Relaxed crystal structures

GaAl2As3 (P63mc), relaxed in r2SCAN+rVV10:
{"group": "P6_3mc", "cell": {"a": 3.999, "c": 19.623}, "sites": [["Ga", "2a", 0, 0, 0], ["Al", "2b", "1/3", "2/3", 0.1664], ["Al", "2b", "2/3", "1/3", 0.333], ["As", "2a", 0, 0, 0.1252], ["As", "2b", "1/3", "2/3", 0.2915], ["As", "2b", "2/3", "1/3", 0.4579]]}

GaAl2Si2As3 (R3m), relaxed in r2SCAN+rVV10:
{"group": "R3m", "cell": {"a": 3.956, "c": 38.959}, "sites": [["Ga", "3a", 0, 0, 0], ["Si", "3a", 0, 0, 0.0621], ["Si", "3a", 0, 0, 0.7475], ["As", "3a", 0, 0, 0.8089], ["Al", "3a", 0, 0, 0.4975], ["As", "3a", 0, 0, 0.5599], ["Al", "3a", 0, 0, 0.2486], ["As", "3a", 0, 0, 0.311]]}

GaAl2Si4As3 (R3m), relaxed in r2SCAN+rVV10:
{"group": "R3m", "cell": {"a": 3.933, "c": 48.381}, "sites": [["Ga", "3a", 0, 0, 0], ["Si", "3a", 0, 0, 0.0499], ["Si", "3a", 0, 0, 0.3987], ["Si", "3a", 0, 0, 0.4475], ["Si", "3a", 0, 0, 0.7961], ["As", "3a", 0, 0, 0.8454], ["Al", "3a", 0, 0, 0.1967], ["As", "3a", 0, 0, 0.2468], ["Al", "3a", 0, 0, 0.5983], ["As", "3a", 0, 0, 0.6483]]}

GaAl2Si4As3 (R3m), relaxed in r2SCANh:
{"group": "R3m", "cell": {"a": 3.937, "c": 48.383}, "sites": [["Ga", "3a", 0, 0, 0], ["Si", "3a", 0, 0, 0.05], ["Si", "3a", 0, 0, 0.3988], ["Si", "3a", 0, 0, 0.4475], ["Si", "3a", 0, 0, 0.7962], ["As", "3a", 0, 0, 0.8454], ["Al", "3a", 0, 0, 0.1967], ["As", "3a", 0, 0, 0.2468], ["Al", "3a", 0, 0, 0.5983], ["As", "3a", 0, 0, 0.6483]]}

GaAlSi6As2 (R3m), relaxed in r2SCAN+rVV10:
{"group": "R3m", "cell": {"a": 3.9, "c": 47.974}, "sites": [["Ga", "3a", 0, 0, 0], ["Si", "3a", 0, 0, 0.0502], ["Si", "3a", 0, 0, 0.3993], ["Si", "3a", 0, 0, 0.4485], ["Si", "3a", 0, 0, 0.7977], ["Si", "3a", 0, 0, 0.8469], ["Si", "3a", 0, 0, 0.1959], ["As", "3a", 0, 0, 0.2453], ["Al", "3a", 0, 0, 0.5974], ["As", "3a", 0, 0, 0.6476]]}

GaAlSi4As2 (P63mc), relaxed in r2SCAN+rVV10:
{"group": "P6_3mc", "cell": {"a": 3.912, "c": 25.727}, "sites": [["Ga", "2b", "2/3", "1/3", 0], ["Si", "2b", "2/3", "1/3", 0.0936], ["Si", "2a", 0, 0, 0.123], ["Si", "2a", 0, 0, 0.2147], ["Si", "2b", "1/3", "2/3", 0.2437], ["As", "2b", "1/3", "2/3", 0.336], ["Al", "2b", "2/3", "1/3", 0.3706], ["As", "2b", "2/3", "1/3", 0.4648]]}

GaAlSi2As2 (P63mc), relaxed in r2SCAN+rVV10:
{"group": "P6_3mc", "cell": {"a": 3.937, "c": 19.445}, "sites": [["Al", "2a", 0, 0, 0], ["As", "2a", 0, 0, 0.1252], ["Ga", "2b", "1/3", "2/3", 0.1708], ["Si", "2b", "1/3", "2/3", 0.295], ["Si", "2b", "2/3", "1/3", 0.3327], ["As", "2b", "2/3", "1/3", 0.4554]]}

GaAlGeSiAs2 (P63mc), relaxed in r2SCAN+rVV10:
{"group": "P6_3mc", "cell": {"a": 3.962, "c": 19.537}, "sites": [["Al", "2a", 0, 0, 0], ["As", "2a", 0, 0, 0.1248], ["Ga", "2b", "1/3", "2/3", 0.1694], ["Ge", "2b", "1/3", "2/3", 0.2949], ["Si", "2b", "2/3", "1/3", 0.3343], ["As", "2b", "2/3", "1/3", 0.4563]]}

GaAlGeSiAs2 (P3m1), relaxed in r2SCAN+rVV10:
{"group": "P3m1", "cell": {"a": 3.969, "c": 19.483}, "sites": [["Ga", "1a", 0, 0, 0], ["Ge", "1a", 0, 0, 0.1261], ["Si", "1b", "1/3", "2/3", 0.166], ["Ge", "1b", "1/3", "2/3", 0.2894], ["Si", "1c", "2/3", "1/3", 0.3289], ["As", "1c", "2/3", "1/3", 0.4514], ["Al", "1a", 0, 0, 0.495], ["As", "1a", 0, 0, 0.6197], ["Al", "1b", "1/3", "2/3", 0.6637], ["As", "1b", "1/3", "2/3", 0.7884], ["Ga", "1c", "2/3", "1/3", 0.832], ["As", "1c", "2/3", "1/3", 0.9564]]}

GaAlGeSiAs2 (P3m1), relaxed in r2SCAN+rVV10:
{"group": "P3m1", "cell": {"a": 3.967, "c": 9.747}, "sites": [["Ga", "1a", 0, 0, 0], ["Ge", "1a", 0, 0, 0.2516], ["Si", "1b", "1/3", "2/3", 0.3306], ["As", "1b", "1/3", "2/3", 0.5752], ["Al", "1c", "2/3", "1/3", 0.6621], ["As", "1c", "2/3", "1/3", 0.9112]]}
